Relaxed surfaces of V3CoNi2Si3 (Pnma)

Miller indices refer to the conventional cell with roughly a = 5.9 Å, b = 10.7 Å, c = 6.8 Å. A slab's termination, or an adsorbate's site, needn't be the most stable one. Unless it was free, the lattice is the bulk crystal's, which may come from another functional.

A (121) slab (12 Co, 24 Ni, 36 Si and 36 V atoms), relaxed in r2SCAN:
108
Lattice="9.0047 0 0 -1.2891 14.0656 0 0 0 24.6319" pbc="T T F"
Si 4.138 13.652 7.313
Ni 7.271 4.157 7.442
Ni 4.233 6.791 7.558
Si 3.457 8.93 7.556
Si 6.927 11.069 7.739
V 6.817 1.647 7.819
V 4.445 11.193 7.796
V 4.874 4.087 7.931
Si 6.355 6.162 7.9
V 5.956 8.756 8.005
Ni 6.236 13.165 8.052
Co 4.253 1.291 8.178
Si 0.289 8.099 8.521
Ni 2.375 12.755 8.477
Co 0.173 0.931 8.609
Si -0.24 3.115 8.691
Si 2.899 5.393 8.766
V 0.394 5.555 8.787
V 1.704 10.222 8.922
Si 2.347 0.455 9.026
Co 2.347 7.561 9.045
V 2.184 3.01 9.069
V -0.38 12.476 9.054
Ni 8.039 9.774 9.232
Co 7.508 7.226 9.51
Si 5.385 2.454 9.696
Ni 4.116 9.378 9.743
V 6.797 4.564 9.893
V 4.292 13.981 9.88
V 4.805 6.743 9.953
Si 3.513 11.56 10.024
V 5.977 11.379 10.137
Si 6.78 13.766 10.125
Ni 7.506 1.892 10.306
Ni 4.094 4.156 10.447
Si 6.254 8.845 10.446
Ni 3.577 1.515 10.728
Si 0.212 10.88 10.842
Ni 0.231 3.771 10.856
V 1.646 12.968 11.048
V 0.931 1.106 11.105
Si -0.413 5.952 11.071
V 0.435 8.337 11.06
V 2.109 5.751 11.226
Si 2.918 8.134 11.164
Ni 2.326 10.307 11.494
Si 2.326 3.199 11.589
Co -1.059 12.537 11.64
Si 5.423 5.232 11.922
Ni 7.463 9.985 11.973
Co 4.073 12.215 12.055
Si 4.752 0.305 12.249
V 5.612 2.688 12.193
V 6.813 7.307 12.285
V 4.76 9.582 12.347
V 7.25 0.135 12.439
Si 8.11 2.518 12.383
Co 7.5 4.674 12.577
Ni 4.11 6.904 12.659
Si 6.15 11.657 12.71
Co 3.627 4.352 12.992
Si 0.243 13.69 13.043
Ni 0.242 6.582 13.138
V 0.46 11.138 13.406
V 2.927 1.717 13.527
Si -0.349 8.755 13.468
V 0.922 3.921 13.585
V 2.134 8.552 13.573
Si 2.981 10.937 13.561
Si 2.356 6.009 13.79
Ni 2.337 13.118 13.776
Ni 0.28 1.308 13.904
Si 5.319 8.044 14.186
Ni 7.479 12.733 14.185
Ni 5.356 0.931 14.326
Si 4.793 3.122 14.507
V 5.596 5.51 14.495
Si 8.06 5.328 14.608
V 6.768 10.146 14.679
V 4.776 12.325 14.739
V 7.281 2.908 14.752
Si 7.477 0.37 14.936
Ni 7.457 7.511 14.889
Co 4.065 9.663 15.122
Ni 3.534 7.114 15.4
Si 1.51 2.369 15.606
V 2.948 4.413 15.578
Co 0.221 9.328 15.587
V 0.384 13.879 15.563
V 0.865 6.666 15.71
V 2.174 11.334 15.845
Si -0.331 11.496 15.866
Si 2.808 13.773 15.941
Co 3.685 1.893 16.023
Si 2.279 8.79 16.111
Ni 0.193 4.134 16.155
Co 8.609 1.532 16.454
Ni 5.337 3.723 16.58
V 5.617 8.132 16.627
Si 5.218 10.727 16.732
V 6.7 12.802 16.701
V 6.045 1.176 16.813
V 7.128 5.696 16.836
Si 4.646 5.82 16.893
Si 8.116 7.959 17.076
Ni 7.34 10.097 17.074
Ni 4.302 12.732 17.19
Si 7.435 3.236 17.319

A (120) slab (12 Co, 24 Ni, 36 Si and 36 V atoms), relaxed in r2SCAN:
108
Lattice="6.8078 0 0 0 16.0428 0 0 0 27.0201" pbc="T T F"
Si 4.231 3.83 7.36
V 4.603 1.421 7.567
Ni 0.433 0.841 7.926
Co 6.341 3.196 8.047
V 5.536 5.842 8.136
Si 5.988 8.308 8.059
Si 2.564 0.135 8.191
V 2.221 2.664 8.476
Ni 3.022 5.35 8.493
Ni 3.837 7.739 8.655
Si 4.236 12.848 8.701
Si 0.869 4.813 8.8
V 4.717 10.382 8.77
Co 0.349 9.916 9.145
V 1.222 7.257 9.166
V 5.489 15.048 9.216
Ni 6.373 12.33 9.258
Si 2.534 9.395 9.449
Si 5.973 1.487 9.552
Ni 3.014 14.501 9.694
V 2.2 11.859 9.776
Co 3.789 0.949 9.948
V 4.635 3.604 9.897
Si 0.805 14.001 10.071
Si 4.208 6.115 10.199
V 1.28 0.416 10.385
Ni 0.441 3.126 10.452
Ni 6.399 5.569 10.618
V 5.58 8.252 10.598
Si 5.989 10.747 10.83
Si 2.6 2.571 10.95
V 2.154 5.049 11.111
Co 2.973 7.744 11.097
Ni 3.808 10.177 11.243
V 4.626 12.875 11.255
Si 4.263 15.363 11.421
Si 0.838 7.175 11.613
V 1.243 9.651 11.717
Ni 0.437 12.368 11.74
Co 6.419 14.818 11.878
V 5.586 1.456 11.977
Si 5.987 3.936 12.152
Si 2.599 11.809 12.238
V 2.159 14.29 12.322
Ni 2.993 0.902 12.435
Ni 3.824 3.436 12.627
V 4.629 6.069 12.661
Si 4.227 8.558 12.785
Si 0.818 0.382 12.885
V 1.227 2.88 13.102
Co 0.41 5.541 13.107
Ni 6.39 8.04 13.26
V 5.591 10.716 13.288
Si 5.954 13.202 13.401
Si 2.55 5.005 13.619
V 2.187 7.492 13.733
Ni 2.987 10.167 13.76
Co 3.814 12.666 13.914
V 4.631 15.327 13.919
Si 4.222 1.782 14.135
Si 0.823 9.649 14.235
V 1.225 12.139 14.36
Ni 0.42 14.771 14.394
Ni 6.397 1.263 14.586
V 5.563 3.917 14.698
Si 6.003 6.399 14.782
Si 2.583 14.271 14.868
V 2.182 0.709 15.044
Co 3.015 3.389 15.142
Ni 3.841 5.84 15.28
V 4.647 8.557 15.303
Si 4.242 11.032 15.408
Si 0.859 2.844 15.6
V 1.223 5.332 15.765
Ni 0.404 8.031 15.777
Co 6.377 10.463 15.924
V 5.558 13.158 15.909
Si 6.003 15.637 16.071
Si 2.585 7.46 16.191
V 2.176 9.955 16.423
Ni 2.995 12.638 16.403
V 4.684 1.749 16.635
Ni 3.844 15.082 16.568
Si 0.804 12.093 16.822
Si 4.209 4.206 16.949
Co 0.385 1.215 17.072
V 1.231 14.604 17.123
V 5.604 6.348 17.244
Ni 6.418 3.707 17.326
Si 2.569 0.677 17.469
Si 5.938 8.813 17.571
V 2.085 3.16 17.804
Ni 2.969 5.877 17.762
Co 3.753 8.291 17.875
V 4.626 10.95 17.855
Si 4.273 13.394 18.221
Si 0.832 5.359 18.319
V 1.313 7.825 18.251
Ni 0.433 10.469 18.365
Ni 6.426 12.857 18.527
V 5.625 15.544 18.544
Si 5.968 2.03 18.83
V 2.132 12.365 18.885
Si 2.584 9.899 18.962
Co 2.937 15.012 18.973
Ni 3.836 1.324 19.095
V 1.199 0.744 19.453
Si 0.827 14.377 19.66

A (011) slab (8 Co, 16 Ni, 24 Si and 24 V atoms), relaxed in r2SCAN with the first 24 atoms held:
72
Lattice="5.8939 0 0 0 12.8361 0 0 0 24.9905" pbc="T T F"
V 2.802 6.029 11.118
V 0.145 12.447 11.118
Si 1.366 1.847 11.276
Si 1.581 8.265 11.276
Ni 0.869 4.053 11.404
Ni 2.078 10.471 11.404
Co 5.043 2.093 11.67
Si 4.52 4.273 11.747
Co 3.798 8.511 11.67
Si 4.321 10.691 11.747
V 3.092 0.125 11.939
V 5.749 6.543 11.939
V 2.786 2.958 13.051
V 0.161 9.376 13.051
Si 1.573 5.209 13.243
Si 1.374 11.627 13.243
Ni 0.869 0.997 13.316
Ni 2.078 7.415 13.316
Ni 3.816 5.421 13.591
Ni 5.025 11.839 13.591
Si 4.52 1.209 13.664
Si 4.321 7.627 13.664
V 5.733 3.46 13.855
V 3.108 9.879 13.855
Si 1.518 1.578 7.374
Si 1.429 7.997 7.374
V 0.195 5.812 7.47
V 2.752 12.23 7.47
Ni 2.066 3.773 7.65
Ni 0.882 10.191 7.649
Si 4.323 4.036 7.763
Si 4.518 10.454 7.763
Ni 3.761 1.843 7.865
Ni 5.08 8.261 7.865
V 3.103 6.262 8.126
V 5.738 12.68 8.126
V 0.132 2.672 9.166
V 2.815 9.09 9.166
Si 1.376 4.947 9.424
Si 1.571 11.365 9.424
Co 2.101 0.714 9.474
Co 0.846 7.132 9.474
Ni 5.015 5.163 9.737
Ni 3.826 11.581 9.737
Si 4.309 0.959 9.854
Si 4.532 7.377 9.854
V 3.106 3.215 9.988
V 5.735 9.633 9.988
V 0.149 6.255 15.043
V 2.797 12.673 15.043
Si 1.567 2.136 15.169
Co 2.086 4.33 15.237
Si 1.38 8.554 15.169
Co 0.861 10.748 15.237
Ni 3.811 2.347 15.489
Ni 5.03 8.765 15.489
Si 4.299 4.562 15.57
Si 4.541 10.98 15.57
V 5.747 0.392 15.833
V 3.094 6.811 15.833
V 0.136 3.287 16.834
V 2.811 9.705 16.834
Ni 2.129 1.26 17.141
Ni 0.818 7.678 17.141
Si 1.373 5.478 17.203
Si 1.574 11.896 17.203
Co 4.98 5.763 17.308
Co 3.861 12.18 17.308
V 3.107 3.726 17.517
V 5.734 10.144 17.517
Si 4.372 1.547 17.628
Si 4.469 7.965 17.628

A (110) slab (8 Co, 16 Ni, 24 Si and 24 V atoms, net moment 1.2 μB), relaxed in r2SCAN with the first 30 atoms held:
72
Lattice="6.8078 0 0 0 12.3757 0 0 0 25.5187" pbc="T T F"
V 4.632 5.122 10.748
Ni 6.395 7.198 10.701
Si 5.988 2.955 10.954
Si 0.82 9.049 11.129
V 2.186 6.861 11.342
Co 0.402 4.794 11.355
V 5.59 0.535 11.597
Ni 3.816 2.625 11.575
Si 4.27 10.736 11.807
Si 2.538 4.446 11.997
Ni 2.991 0.182 12.229
V 1.218 2.272 12.207
Co 6.406 10.389 12.45
V 4.622 8.321 12.463
Si 5.988 6.134 12.676
Si 0.82 12.227 12.85
Ni 0.412 7.985 13.103
V 2.176 10.06 13.056
V 5.58 3.719 13.339
Ni 3.816 5.794 13.292
Si 4.224 1.552 13.545
Si 2.584 7.645 13.72
Co 3.002 3.39 13.946
V 1.218 5.458 13.933
Ni 6.395 1.221 14.167
V 4.622 11.507 14.188
Si 5.942 9.333 14.399
Si 0.866 3.043 14.588
V 2.186 0.868 14.799
Ni 0.412 11.154 14.82
Si 5.979 8.769 7.446
V 4.733 10.944 7.539
Ni 0.333 10.577 8.104
Ni 3.818 8.553 8.165
Si 4.216 4.341 8.296
V 5.488 6.505 8.33
Si 2.539 10.424 8.486
Co 3.054 6.206 8.826
V 1.251 8.214 8.792
Ni 6.374 3.998 9.015
V 4.651 2.023 9.123
Si 6.011 12.262 9.15
Si 0.871 5.81 9.296
Ni 0.419 1.686 9.662
V 2.182 3.671 9.66
Co 3.814 11.776 9.817
V 5.571 9.758 9.882
Si 4.222 7.573 10.13
Si 2.568 1.245 10.158
V 1.235 11.468 10.446
Ni 2.983 9.405 10.53
Co 3.815 8.964 15.028
V 5.603 6.902 15.076
Si 4.26 4.721 15.347
Si 2.596 10.794 15.402
Ni 3.011 6.573 15.715
V 1.224 8.618 15.682
V 4.627 2.299 15.9
Ni 6.405 4.307 15.863
Si 5.963 0.166 16.253
V 2.181 3.938 16.405
Si 0.821 6.094 16.394
Co 0.432 1.985 16.503
V 5.557 10.134 16.736
Ni 3.787 12.163 16.714
Si 4.267 7.958 17.04
V 1.305 11.858 17.221
Si 2.589 1.638 17.251
Co 6.504 7.772 17.44
Ni 2.998 9.824 17.365
V 2.051 7.431 18.047
Si 0.838 9.594 18.117

A (010) slab (4 Co, 8 Ni, 12 Si and 12 V atoms), relaxed in r2SCAN:
36
Lattice="5.8939 0 0 0 6.8078 0 0 0 23.6243" pbc="T T F"
Si 4.302 4.151 7.188
Si 1.355 6.061 7.188
V 2.819 1.3 7.444
V 5.766 2.104 7.444
Ni 2.061 3.864 7.372
Ni 5.007 6.348 7.372
V 0.127 4.666 9.026
V 3.074 5.546 9.026
Co 0.879 0.419 9.12
Si 4.533 0.796 9.132
Si 1.587 2.608 9.132
Co 3.826 2.985 9.12
V 2.797 1.213 10.881
V 5.744 2.191 10.881
Ni 2.094 3.831 10.919
Si 4.333 4.242 10.903
Si 1.386 5.97 10.903
Ni 5.041 6.381 10.919
Ni 0.853 0.427 12.705
Si 4.508 0.838 12.721
Si 1.561 2.566 12.721
Ni 3.8 2.977 12.705
V 0.15 4.617 12.742
V 3.097 5.595 12.742
Co 2.069 3.823 14.504
Si 4.308 4.2 14.493
Si 1.361 6.012 14.493
Co 5.016 6.389 14.504
V 2.82 1.262 14.598
V 5.767 2.142 14.598
V 0.128 4.705 16.181
V 3.075 5.507 16.181
Ni 0.886 0.461 16.251
Ni 3.833 2.943 16.251
Si 4.538 0.745 16.437
Si 1.591 2.659 16.437

A (101) slab (12 Co, 24 Ni, 36 Si and 36 V atoms), relaxed in r2SCAN:
108
Lattice="9.0047 0 0 0 10.8821 0 0 0 26.6706" pbc="T T F"
Si 8.688 2.721 7.243
Si 8.644 6.358 7.245
Si 8.644 9.965 7.245
V 6.866 0.926 7.47
V 6.866 4.515 7.47
V 6.849 8.162 7.478
V 2.254 2.721 7.661
V 2.165 6.451 7.677
V 2.165 9.873 7.677
Co 4.085 8.162 8.027
Ni 4.109 0.91 8.067
Ni 4.109 4.531 8.067
Si 5.324 2.721 8.285
Si 5.323 6.344 8.273
Si 5.323 9.979 8.273
Ni 0.232 0.905 8.472
Ni 0.232 4.536 8.472
Co 0.211 8.162 8.471
Co 7.487 2.721 9.23
Ni 7.469 6.354 9.262
Ni 7.469 9.969 9.262
Si 2.31 0.897 9.39
Si 2.31 4.544 9.39
Si 2.297 8.162 9.441
Co 3.585 2.721 9.815
Ni 3.599 6.355 9.842
Ni 3.599 9.968 9.842
V 5.593 0.923 10.187
V 5.593 4.518 10.187
V 5.591 8.162 10.16
Si 8.069 0.918 10.443
V 0.893 2.721 10.419
Si 8.069 4.523 10.443
V 0.896 6.349 10.42
V 0.896 9.974 10.42
Si 8.102 8.162 10.466
Si 4.756 2.721 11.744
V 2.943 0.919 11.805
V 2.943 4.522 11.805
Si 4.8 6.349 11.757
V 2.974 8.162 11.828
Si 4.8 9.974 11.757
V 7.257 2.721 12.028
V 7.264 6.352 12.011
V 7.264 9.971 12.011
Ni 0.251 0.92 12.4
Ni 0.251 4.521 12.4
Co 0.251 8.162 12.42
Si 1.517 6.349 12.835
Si 1.517 9.974 12.835
Si 1.54 2.721 12.87
Ni 5.38 0.917 12.952
Ni 5.38 4.524 12.952
Co 5.364 8.162 12.955
Co 3.641 2.721 13.716
Ni 3.625 6.358 13.718
Ni 3.625 9.965 13.718
Si 7.487 0.908 13.835
Si 7.487 4.533 13.835
Si 7.464 8.162 13.8
Co 8.754 2.721 14.251
Ni 8.754 6.361 14.27
Ni 8.754 9.963 14.27
V 1.748 8.162 14.643
V 1.741 0.911 14.66
V 1.741 4.53 14.66
V 6.031 2.721 14.842
Si 4.205 0.908 14.913
Si 4.205 4.533 14.913
V 6.062 6.36 14.866
Si 4.248 8.162 14.926
V 6.062 9.963 14.866
Si 0.903 2.721 16.204
Si 0.935 6.359 16.227
Si 0.935 9.964 16.227
V 8.109 0.908 16.25
V 8.109 4.533 16.25
V 8.111 8.162 16.251
V 3.413 2.721 16.51
V 3.412 6.364 16.484
V 3.412 9.96 16.484
Ni 5.405 0.914 16.829
Ni 5.405 4.527 16.829
Co 5.419 8.162 16.856
Si 6.708 2.721 17.23
Si 6.694 6.338 17.281
Si 6.694 9.985 17.281
Ni 1.536 0.913 17.409
Ni 1.536 4.528 17.409
Co 1.518 8.162 17.44
Co 8.793 2.721 18.199
Ni 8.772 6.346 18.198
Ni 8.772 9.977 18.198
Si 3.682 0.903 18.398
Si 3.682 4.539 18.398
Si 3.681 8.162 18.385
Co 4.919 2.721 18.644
Ni 4.896 6.351 18.604
Ni 4.896 9.972 18.604
V 6.839 1.009 18.994
V 6.839 4.432 18.994
V 6.75 8.162 19.01
V 2.156 2.721 19.193
V 2.139 6.367 19.2
V 2.139 9.956 19.2
Si 0.36 0.917 19.426
Si 0.36 4.524 19.426
Si 0.317 8.162 19.428

A (001) slab (8 Co, 16 Ni, 24 Si and 24 V atoms, net moment 3.3 μB), relaxed in r2SCAN:
72
Lattice="5.8939 0 0 0 10.8821 0 0 0 27.2273" pbc="T T F"
V 5.723 2.721 7.432
V 5.746 6.296 7.42
V 5.746 10.027 7.42
Si 1.638 0.927 7.56
Si 1.638 4.514 7.56
Si 1.599 8.162 7.588
Ni 3.809 0.912 8.172
Ni 3.809 4.529 8.172
Co 3.83 8.162 8.193
Co 2.094 2.721 8.865
Ni 2.066 6.347 8.889
Ni 2.066 9.976 8.889
Si 4.274 2.721 9.42
Si 4.275 6.341 9.387
Si 4.275 9.982 9.387
V 0.174 0.922 9.661
V 0.174 4.519 9.661
V 0.165 8.162 9.7
V 3.08 0.914 10.725
V 3.08 4.527 10.725
V 3.094 8.162 10.7
Si 1.354 2.721 11.024
Si 1.367 6.345 11.061
Si 1.367 9.978 11.061
Co 5.043 2.721 11.531
Ni 5.029 6.354 11.514
Ni 5.029 9.969 11.514
Ni 0.868 0.918 12.318
Ni 0.868 4.523 12.318
Co 0.855 8.162 12.302
Si 4.526 0.913 12.749
Si 4.526 4.528 12.749
Si 4.533 8.162 12.784
V 2.779 2.721 13.114
V 2.794 6.351 13.11
V 2.794 9.972 13.11
V 5.726 2.721 14.113
V 5.741 6.351 14.117
V 5.741 9.972 14.117
Si 1.586 8.162 14.443
Si 1.579 0.913 14.478
Si 1.579 4.528 14.478
Ni 3.815 0.918 14.909
Ni 3.815 4.523 14.909
Co 3.802 8.162 14.926
Co 2.096 2.721 15.697
Ni 2.082 6.354 15.713
Ni 2.082 9.969 15.713
Si 4.301 2.721 16.204
Si 4.314 6.345 16.166
Si 4.314 9.978 16.166
V 0.134 0.914 16.502
V 0.134 4.527 16.502
V 0.147 8.162 16.527
V 3.112 8.162 17.527
V 3.121 0.922 17.566
V 3.121 4.519 17.566
Si 1.327 2.721 17.807
Si 1.328 6.341 17.841
Si 1.328 9.982 17.841
Ni 5.013 6.347 18.338
Ni 5.013 9.976 18.338
Co 5.041 2.721 18.362
Co 0.883 8.162 19.034
Ni 0.862 0.912 19.055
Ni 0.862 4.529 19.055
Si 4.545 8.162 19.639
Si 4.585 0.927 19.667
Si 4.585 4.514 19.667
V 2.776 2.721 19.795
V 2.799 6.296 19.807
V 2.799 10.027 19.807

A (111) slab (12 Co, 24 Ni, 36 Si and 36 V atoms, net moment 0.3 μB), relaxed in r2SCAN with the first 42 atoms held:
108
Lattice="9.0047 0 0 3.8578 11.759 0 0 0 27.7208" pbc="T T F"
Ni 3.601 0.487 11.622
Si 11.979 10.324 11.561
Si 5.406 4.383 11.712
Si 2.339 2.343 11.923
Ni 4.115 6.225 11.968
Si 8.64 8.166 12.062
V 0.913 0.264 12.193
V 11.115 8.066 12.296
Co 7.499 4.062 12.495
Ni 9.241 6.021 12.468
V 5.606 2.029 12.679
V 6.82 9.827 12.774
Si 8.08 1.937 12.916
Co 3.605 3.863 12.982
Si 5.377 7.759 13.055
Si 2.339 5.688 13.293
Co 4.111 9.585 13.366
Si 8.64 11.511 13.432
V 9.9 3.62 13.574
V 11.115 11.419 13.669
Ni 7.48 7.427 13.88
Co 9.221 9.385 13.853
V 5.606 5.382 14.052
V 2.944 1.425 14.154
Si 8.08 5.282 14.286
Ni 3.601 7.222 14.38
Si 5.377 11.104 14.425
Si 11.314 9.065 14.636
Ni 9.262 1.201 14.726
Si 4.742 3.124 14.787
V 9.918 6.981 14.944
V 7.254 3.011 15.061
Ni 5.383 0.996 15.226
Ni 7.48 10.763 15.246
V 5.608 8.748 15.41
V 2.944 4.778 15.527
Si 8.121 8.635 15.685
Ni 3.601 10.558 15.745
Si 1.549 2.694 15.835
Si 7.485 0.655 16.047
Ni 9.262 4.537 16.092
Si 4.782 6.477 16.185
Si 9.245 5.906 7.57
V 10.742 7.925 7.584
Ni 8.072 7.757 7.925
Si 3.494 9.803 7.876
V 6.007 9.753 8.337
Co 2.365 5.7 8.411
Ni 4.082 7.669 8.401
Si 3.056 3.587 8.717
V 9.585 3.728 8.714
Si 9.157 9.454 8.794
V 10.703 11.422 8.794
Co 7.475 5.411 8.929
Si 6.2 7.289 9.008
Si 8.606 1.493 9.181
Co 7.984 11.246 9.285
V 4.708 5.337 9.511
V 2.05 1.434 9.616
Co 4.038 11.086 9.68
Ni 11.29 9.111 9.784
V 9.401 7.064 9.934
V 6.855 3.193 10.038
Si 5.375 1.095 10.22
Si 2.894 6.968 10.164
Ni 7.431 8.866 10.25
Si 6.147 10.778 10.53
Ni 4.137 2.903 10.598
Si 8.632 4.802 10.712
V 4.778 8.647 10.761
V 2.128 4.665 10.889
Ni 7.494 0.703 11.111
Ni 9.226 2.657 11.122
V 9.447 10.45 11.261
V 6.795 6.458 11.363
V 9.933 10.329 16.336
V 7.266 6.38 16.446
Co 3.663 2.397 16.615
Ni 5.374 4.321 16.623
V 1.741 0.388 16.839
V 2.948 8.162 16.947
Si 4.21 0.245 17.011
Co 8.729 2.159 17.124
Si 10.549 6.033 17.197
Si 7.503 3.954 17.495
Co 9.301 7.936 17.5
Si 4.82 9.831 17.563
V 5.993 1.874 17.684
V 7.296 9.703 17.791
Ni 3.639 5.713 18.041
Co 5.417 7.687 17.976
V 1.779 3.55 18.093
V 11.989 11.471 18.209
Ni 8.721 5.548 18.389
Si 4.251 3.55 18.546
Si 10.534 9.528 18.672
Ni 9.24 11.374 18.801
V 6.012 5.42 18.946
Si 7.599 7.339 18.921
V 3.251 1.325 19.009
Si 0.776 1.448 18.994
Ni 3.637 9.149 19.327
Ni 5.341 11.099 19.337
V 10.628 7.144 19.422
Si 4.171 7.022 19.847
Ni 8.681 9.041 19.794
V 6.001 8.8 20.123
Si 7.472 10.88 20.141

A (021) slab (12 Co, 24 Ni, 36 Si and 36 V atoms, net moment 0.3 μB), relaxed in r2SCAN with the first 44 atoms held:
108
Lattice="5.8939 0 0 0 17.4299 0 0 0 28.1278" pbc="T T F"
V 3.108 9.454 11.53
V 2.802 12.496 11.642
Si 1.366 1.022 11.756
Ni 2.078 6.952 11.837
Co 5.043 1.385 12.046
Si 4.321 7.266 12.095
V 5.749 13.252 12.247
V 0.145 16.29 12.347
Si 1.573 4.846 12.498
Co 0.851 10.727 12.548
Ni 3.816 5.16 12.757
Si 4.528 11.09 12.837
V 3.092 17.046 12.952
V 2.786 2.658 13.063
Si 1.374 8.645 13.197
Ni 2.078 14.52 13.272
Ni 5.025 8.966 13.447
Si 4.321 14.841 13.522
V 5.733 3.398 13.655
V 0.145 6.44 13.767
Si 1.581 12.396 13.881
Ni 0.869 0.896 13.962
Si 4.52 1.21 14.221
Co 3.798 12.758 14.171
V 3.092 7.196 14.372
V 2.802 10.234 14.472
Si 1.374 16.219 14.623
Co 2.096 4.671 14.673
Ni 5.025 16.534 14.882
Si 4.313 5.034 14.963
V 5.749 10.99 15.077
V 0.161 14.032 15.189
Si 1.573 2.589 15.322
Ni 0.869 8.464 15.397
Ni 3.816 2.91 15.572
Si 4.52 8.785 15.647
V 3.108 14.772 15.781
V 2.802 0.384 15.892
Si 1.366 6.34 16.007
Ni 2.078 12.269 16.087
Co 5.043 6.702 16.296
Si 4.321 12.584 16.346
V 5.749 1.14 16.497
V 0.145 4.178 16.597
V 3.1 3.947 7.601
Ni 2.183 1.461 7.764
Si 4.413 1.801 7.835
Si 1.575 16.769 8.156
V 5.747 7.822 8.322
Co 0.839 5.324 8.352
Si 4.474 5.751 8.533
Ni 3.825 17.185 8.565
Si 1.23 3.155 8.858
V 3.063 11.727 8.962
V 2.751 14.734 8.999
Ni 2.116 9.191 9.143
Ni 4.993 3.581 9.217
Si 4.331 9.576 9.269
V 0.177 0.967 9.527
V 5.771 15.539 9.476
Si 1.729 7.028 9.572
Ni 0.934 13.058 9.74
Co 3.864 7.433 9.947
Si 4.607 13.355 9.905
V 3.096 1.866 10.11
V 2.767 4.82 10.165
Si 1.272 10.893 10.331
Co 2.118 16.766 10.444
Ni 5.002 11.246 10.657
Si 4.308 17.135 10.739
V 5.768 5.679 10.771
V 0.181 8.678 10.9
Ni 0.862 3.138 11.119
Si 1.566 14.706 11.128
Ni 3.834 15.009 11.333
Si 4.519 3.47 11.409
Si 1.568 10.174 16.745
Co 0.858 16.056 16.795
Ni 3.809 10.49 17.02
Si 4.52 16.392 17.007
V 3.125 4.976 17.236
V 2.794 7.978 17.338
Si 1.374 13.975 17.425
Ni 2.065 2.402 17.489
Ni 5.04 14.289 17.677
Si 4.23 2.748 17.828
V 5.721 8.812 17.951
V 0.12 11.775 18.069
Si 1.661 0.282 18.189
Ni 0.924 6.225 18.179
Co 3.877 0.576 18.369
Si 4.665 6.594 18.534
V 3.115 12.643 18.623
V 2.845 15.566 18.632
Si 1.404 4.062 18.885
Co 2.037 10.054 18.922
Ni 5.082 4.439 19.018
V 5.688 16.387 19.101
V 0.14 1.904 19.201
Si 4.17 10.457 19.283
Si 1.556 7.892 19.6
Ni 0.856 13.881 19.58
Ni 3.788 8.296 19.704
V 2.832 5.795 19.849
Si 4.505 14.312 19.973
Si 1.477 11.844 20.304
Co 5.129 12.195 20.397
V 0.202 9.723 20.472
